Relaxed surfaces of GaZr3Sc3O12 (R3)

Miller indices refer to the conventional cell with roughly a = 9.3 Å, c = 8.6 Å. A slab's termination, or an adsorbate's site, needn't be the most stable one. Unless it was free, the lattice is the bulk crystal's, which may come from another functional.

A (21-31) slab (4 Ga, 48 O, 12 Sc and 12 Zr atoms), relaxed in r2SCAN with the first 35 atoms held:
76
Lattice="6.0869 0 0 2.964 12.3455 0 0 0 25.4695" pbc="T T F"
O 3.147 12.086 10.413
O 2.824 1.863 10.643
O 3.048 9.048 10.578
O 6.339 3.482 10.809
O 2.897 5.002 10.764
Zr 4.039 0.036 11.042
Sc 4.241 3.442 11.201
Sc 0.904 1.542 11.303
Ga 7.1 5.234 11.32
Zr 3.764 7.087 11.362
Zr 7.137 9.05 11.366
Sc 4.076 10.558 11.523
O 1.701 7.074 11.713
O 5.208 5.628 11.847
O 5.222 8.617 11.923
O 5.002 1.484 12.109
O 7.806 10.834 12.23
O 5.176 12.258 12.236
O 3.961 3.576 13.233
O 7.258 5.019 13.28
O 1.072 1.981 13.445
O 3.812 7.141 13.509
O 3.885 10.28 13.631
O 7.327 8.76 13.676
Zr 5.027 5.314 13.909
Sc 5.229 8.72 14.068
Zr 1.788 0.02 14.229
Zr 5.161 1.983 14.233
Sc 1.892 6.82 14.17
Ga 8.088 10.512 14.187
Sc 2.1 3.49 14.39
O 5.812 0.006 14.58
O 6.196 10.906 14.714
O 3.246 1.55 14.79
O 5.99 6.762 14.976
O 5.122 5.325 7.511
O 2.027 6.983 7.578
O 4.998 8.903 7.674
O 1.992 3.669 7.803
O 8.302 10.533 7.986
O 4.864 12.143 7.96
Zr 6.075 7.136 8.148
Sc 6.206 10.493 8.351
Sc 3.158 5.306 8.503
Sc 2.967 8.615 8.456
Ga 3.042 12.165 8.543
Zr 2.672 1.792 8.569
Zr 6.174 3.873 8.625
O 4.237 0.396 8.931
O 0.631 1.779 8.879
O 4.232 3.323 9.026
O 4.171 6.982 9.334
O 6.973 8.571 9.322
O 6.785 5.629 9.46
O 5.922 10.682 10.346
O 5.887 3.802 15.035
O 3.222 5.138 15.137
O 4.898 8.823 16.089
O 8.277 10.226 16.065
O 2.088 7.215 16.244
O 1.816 0.132 16.361
O 5.413 1.744 16.452
O 1.88 3.176 16.577
Sc 3.365 1.65 16.874
Ga 6.071 3.593 16.924
Zr 5.904 10.599 16.929
Sc 8.936 11.985 16.873
Zr 6.109 7.245 17.033
Zr 2.901 5.274 17.108
Sc 3.069 8.803 17.185
O 4.286 3.802 17.545
O 6.897 5.307 17.563
O 4.195 6.78 17.749
O 7.029 12.16 17.66
O 6.866 8.89 17.89
O 4.065 10.512 17.895

A (0001) slab (4 Ga, 48 O, 12 Sc and 12 Zr atoms), relaxed in r2SCAN with the first 32 atoms held:
76
Lattice="9.2805 0 0 4.6403 8.0372 0 0 0 25.6071" pbc="T T F"
O 5.792 1.231 10.869
O 2.81 2.406 10.869
O 5.319 4.4 10.869
Zr 3.905 0.55 11.24
Zr 6.852 3.107 11.24
Zr 3.164 4.381 11.24
Ga 9.281 5.358 11.432
Sc 10.065 2.074 11.498
Sc 6.044 6.321 11.498
Sc 11.732 7.68 11.498
O 1.895 0.233 11.929
O 8.131 1.525 11.929
O 3.895 6.28 11.929
O 10.413 4.009 12.331
O 7.546 5.053 12.331
O 9.883 7.013 12.331
O 4.004 1.093 13.276
O 6.332 2.921 13.276
O 3.585 4.023 13.276
O 9.959 1.721 13.757
O 5.792 6.589 13.757
O 12.091 7.764 13.757
Zr 2.212 0.428 14.128
Zr 7.804 1.702 14.128
Zr 3.905 5.908 14.128
Ga 4.64 2.679 14.32
Sc 10.684 3.642 14.386
Sc 7.092 5.001 14.386
Sc 10.065 7.432 14.386
O 8.535 3.601 14.817
O 11.176 5.591 14.817
O 8.131 6.883 14.817
O 1.837 0.364 7.61
O 8.047 1.409 7.61
O 4.037 6.264 7.61
O 10.411 3.92 7.874
O 7.47 5.098 7.874
O 9.961 7.056 7.874
Ga 0 0 8.363
Zr 8.519 3.248 8.36
Zr 11.489 5.754 8.36
Zr 7.833 7.073 8.36
Sc 6.156 0.925 8.695
Sc 2.363 2.243 8.695
Sc 5.401 4.869 8.695
O 3.968 0.963 9.023
O 6.462 2.955 9.023
O 3.49 4.119 9.023
O 9.853 1.675 9.466
O 5.804 6.704 9.466
O 12.184 7.696 9.466
O 8.625 3.779 10.367
O 10.976 5.579 10.367
O 8.241 6.716 10.367
O 5.736 1.293 15.214
O 2.892 2.423 15.214
O 5.292 4.321 15.214
O 1.672 0.299 16.104
O 8.186 1.299 16.104
O 4.063 6.44 16.104
O 10.381 3.998 16.728
O 7.553 5.085 16.728
O 9.908 6.991 16.728
Zr 8.498 3.127 16.979
Zr 11.604 5.796 16.979
Zr 7.739 7.151 16.979
Ga 0 0 17.349
Sc 5.984 0.919 17.267
Sc 2.444 2.395 17.267
Sc 5.492 4.723 17.267
O 3.872 0.937 17.705
O 6.534 2.884 17.705
O 3.516 4.216 17.705
O 9.813 1.791 17.998
O 5.925 6.68 17.998
O 12.103 7.603 17.998

A (10-10) slab (4 Ga, 48 O, 12 Sc and 12 Zr atoms), relaxed in r2SCAN with the first 28 atoms held:
76
Lattice="8.6642 0 0 0 9.2805 0 0 0 25.7014" pbc="T T F"
Sc 0.119 5.425 10.909
Sc 5.896 7.092 11.156
O 3.84 7.546 11.208
O 8.154 7.451 11.241
Ga 2.941 0 11.514
O 6.326 1.895 11.747
O 1.897 1.692 11.756
Zr 8.525 2.212 11.942
Zr 5.637 3.905 12.063
O 3.438 3.895 12.435
Sc 3.008 6.044 12.476
O 7.673 4.004 12.606
O 5.266 5.792 12.745
O 0.952 5.772 12.843
O 1.897 8.225 12.858
O 6.326 8.131 13.038
O 3.84 0.603 13.169
O 8.154 0.678 13.235
Zr 8.525 7.804 13.215
Sc 5.896 0.785 13.588
Sc 3.008 2.452 13.835
O 5.266 2.81 13.92
O 0.952 2.905 13.887
Ga 0.053 4.64 14.193
O 7.673 6.332 14.435
O 3.438 6.535 14.426
Zr 5.637 6.852 14.621
Zr 2.749 8.545 14.742
O 7.372 7.919 7.507
O 3.339 8.002 7.757
O 0.752 0.571 7.899
O 4.977 0.784 7.9
Zr 5.482 8.126 7.912
Sc 2.84 0.666 8.391
O 6.894 3.173 8.475
Sc 0.16 2.372 8.627
O 2.238 2.641 8.588
O 4.917 6.149 8.705
Ga 5.89 4.605 9.008
O 0.731 6.541 9.079
Zr 8.479 8.469 9.129
Zr 2.71 6.894 9.333
Sc 5.824 1.515 9.681
O 6.185 8.582 9.748
O 1.904 8.701 9.926
O 8.068 1.136 10.033
O 4.813 3.525 10.13
O 3.837 1.149 10.237
O 0.558 3.499 10.397
Zr 2.734 3.131 10.492
O 2.476 5.271 10.546
O 6.723 5.286 10.545
O 0.492 8.599 15.09
Sc 0.137 1.443 15.175
O 4.783 8.67 15.208
O 2.366 1.182 15.39
O 7.73 3.55 15.467
O 6.721 1.181 15.572
O 3.547 3.48 15.808
O 0.995 5.212 15.822
O 5.47 5.263 15.871
Zr 5.747 3.136 16.003
Sc 0.26 7.068 16.44
Sc 3.093 5.572 16.62
O 2.236 7.491 16.562
Ga 5.73 0.041 16.675
O 6.61 7.713 16.787
O 0.654 1.993 17.115
Zr 2.713 2.264 17.151
O 4.687 1.461 17.29
Zr 0.033 4.04 17.303
O 6.623 3.776 17.765
Sc 6.091 5.838 17.766
O 2.076 3.99 17.923
O 8.235 5.906 17.96
O 4.246 6 18.118
